Relaxed crystal structures

Fe5Ni6Si (C2/m), relaxed in r2SCAN:
{"group": "C2/m", "cell": {"a": 12.235, "b": 5.067, "c": 4.305, "beta": 88.89}, "sites": [["Fe", "2a", 0, 0, 0], ["Fe", "4i", 0.1697, 0, 0.34], ["Fe", "4i", 0.3295, 0, 0.6637], ["Ni", "4h", 0, 0.2528, 0.5], ["Ni", "8j", 0.1634, 0.2516, 0.8411], ["Si", "2b", 0, 0.5, 0]]}

Fe5Ni6Si (Pmmm), relaxed in r2SCAN:
{"group": "Pmmm", "cell": {"a": 10.604, "b": 3.547, "c": 3.527}, "sites": [["Si", "1a", 0, 0, 0], ["Fe", "2i", 0.3322, 0, 0], ["Fe", "2k", 0.1671, 0.5, 0], ["Fe", "1f", 0.5, 0.5, 0], ["Ni", "1g", 0, 0.5, 0.5], ["Ni", "2l", 0.3312, 0.5, 0.5], ["Ni", "2j", 0.1632, 0, 0.5], ["Ni", "1d", 0.5, 0, 0.5]]}
